Relaxed structures: Lu5Si3 on Ge(111)

The contact is strained to fit the semiconductor's face, in one or more orientations, and the learned potential PET-MAD chose the terminations. DFT then relaxed each cell, with the semiconductor's middle held.

A periodic cell with two interfaces (Ge58Lu24Si11), relaxed in r2SCAN:
93
Lattice="8.0266 0 0 -4.0133 6.9512 0 -0.4448 -3.2906 37.4723" pbc="T T T"
Ge 0 0 1.229
Ge 4.013 0 1.229
Ge -2.007 3.476 1.229
Ge 2.007 3.476 1.229
Ge 2.007 1.159 2.048
Ge 6.02 1.159 2.048
Ge 0 4.634 2.048
Ge 4.013 4.634 2.048
Ge 2.007 1.159 4.506
Ge 6.02 1.159 4.506
Ge 0 4.634 4.506
Ge 4.013 4.634 4.506
Ge 0 2.317 5.325
Ge 4.013 2.317 5.325
Ge -2.007 5.793 5.325
Ge 2.007 5.793 5.325
Ge -0.071 2.382 7.735
Ge -1.964 5.701 7.789
Ge 1.915 5.808 7.784
Ge 3.993 2.289 7.856
Ge 0.007 0.018 8.335
Ge 1.943 3.484 8.636
Ge 3.973 -0.002 8.849
Ge -2.04 3.376 8.879
Ge 0.382 0.377 10.665
Ge 1.398 3.874 11.034
Lu -1.527 5.315 11.054
Lu 5.673 0.665 11.27
Ge 3.527 5.169 11.477
Lu 0.859 1.52 13.088
Ge 3.484 0.423 13.172
Si -1.4 3.214 13.268
Lu 3.811 3.241 13.42
Lu 0.913 4.892 13.518
Si 7.427 -0.908 13.78
Lu 5.793 1.008 14.811
Lu -2.089 5.525 14.783
Si 0.23 0.443 16.443
Lu 2.782 1.531 16.43
Lu -0.097 3.211 16.385
Si 5.008 3.247 16.426
Si 4.247 -0.954 16.457
Lu 2.8 4.924 16.472
Lu 1.86 -1.473 17.999
Lu 5.826 0.993 17.986
Si -0.606 -0.969 19.374
Si 3.397 0.458 19.535
Lu 0.806 1.565 19.464
Lu 3.713 3.247 19.483
Lu 0.82 4.902 19.622
Si -1.451 3.261 19.774
Lu 5.988 0.753 21.079
Lu 1.688 -1.26 21.192
Si -3.028 3.11 22.003
Lu 2.741 1.513 22.354
Si 4.298 -0.857 22.52
Si 0.113 0.504 22.767
Lu -0.116 3.298 22.843
Lu 2.897 4.841 22.841
Ge -2.428 4.401 24.015
Lu 5.537 1.381 24.211
Ge 2.164 2.653 24.848
Ge 3.574 -1.088 24.903
Lu 0.795 -0.158 25.445
Ge -0.334 2.824 25.917
Ge -3.874 3.918 26.037
Lu 5.592 -2.097 26.723
Ge -1.663 0.615 26.665
Lu 3.586 1.221 26.885
Ge 1.471 0.042 28.526
Ge -0.468 3.565 28.662
Ge 3.554 3.577 28.77
Ge 5.599 0.17 28.995
Ge 1.555 -2.186 29.619
Ge 5.55 -2.237 29.703
Ge -0.333 1.31 29.696
Ge 3.418 1.25 29.732
Ge 1.562 -2.132 32.147
Ge 5.575 -2.132 32.147
Ge -0.445 1.344 32.147
Ge 3.568 1.344 32.147
Ge -0.445 -0.974 32.967
Ge 3.568 -0.974 32.967
Ge -2.452 2.502 32.967
Ge 1.562 2.502 32.967
Ge -0.445 -0.974 35.424
Ge 3.568 -0.974 35.424
Ge -2.452 2.502 35.424
Ge 1.562 2.502 35.424
Ge 1.562 0.185 36.243
Ge 5.575 0.185 36.243
Ge -0.445 3.661 36.243
Ge 3.568 3.661 36.243
